Relaxed point defects in KRbTa2Te2O12 (P312)

Each is one defect in a periodic cell, named by the atoms that it adds and removes. Nearby atoms may have rearranged, and its site needn't be the most stable one. Unless it was free, the lattice is the bulk crystal's, which may come from another functional.

One O vacancy (K4O47Rb4Ta8Te8), relaxed in HSE06:
71
Lattice="-10.5919 0 0 5.2959 -9.1728 0 0 0 12.2827" pbc="T T T"
K -2.73 -4.673 0.013
K -5.411 -0.101 0.037
K -10.418 -0.02 0.058
O 1.928 -6.434 1.543
O -0.479 -4.426 1.61
O -0.981 -7.186 1.665
O -3.195 -0.017 1.809
O 4.326 -7.557 1.926
O -3.727 -6.49 1.938
O -3.794 -2.807 1.892
O -0.965 -1.764 1.944
O -5.929 -4.526 1.963
O -8.978 -2.759 2.01
O -3.115 -9.117 2.144
O -6.318 -1.749 2.126
Ta 0.27 -6.084 2.349
Te 2.692 -7.727 2.889
Te -0.008 -3.097 2.947
Ta -2.672 -1.586 2.943
Ta -5.302 -6.135 2.967
Te -5.321 -3.073 3.064
Te -2.688 -7.632 3.236
Ta -7.963 -1.546 3.311
O 1.008 -7.368 3.719
O 0.422 -4.729 3.863
O 3.554 -6.432 3.975
O -1.641 -2.953 3.959
O -4.688 -4.566 4.077
O -4.263 -1.873 4.127
O -2.185 -0.004 4.068
O -4.332 -7.294 4.24
O -6.859 -2.906 4.214
O 0.911 -1.989 4.223
O -7.625 -0.122 4.504
Rb 0.124 -9.159 6.141
Rb 2.507 -4.686 6.096
Rb -2.717 -4.448 6.206
Rb -0.035 -0.015 6.16
O -3.228 -9.088 8.188
O -1.083 -7.363 8.212
O 4.212 -7.364 8.22
O -3.651 -6.369 8.21
O 1.629 -6.43 8.22
O -5.842 -4.504 8.194
O -0.556 -4.539 8.229
O -3.706 -2.763 8.244
O 1.564 -2.787 8.184
O -6.279 -1.784 8.19
O -1.013 -1.827 8.242
O 2.11 -9.13 8.257
Ta -7.946 -1.495 9.223
Te -2.656 -7.612 9.289
Te 2.654 -7.63 9.323
Ta -5.306 -6.08 9.287
Ta 0.005 -6.113 9.333
Te 0.013 -3.053 9.305
Te -5.289 -3.021 9.29
Ta -2.624 -1.511 9.388
O -2.098 -9.108 10.357
O 3.261 -9.099 10.417
O -4.227 -7.36 10.371
O 1.075 -7.402 10.401
O -1.653 -6.388 10.388
O 3.636 -6.357 10.374
O -4.751 -4.509 10.387
O 0.611 -4.534 10.38
O -6.864 -2.753 10.351
O -1.546 -2.814 10.42
O -4.296 -1.8 10.41
O 1.027 -1.811 10.363
K -7.825 -4.359 12.235
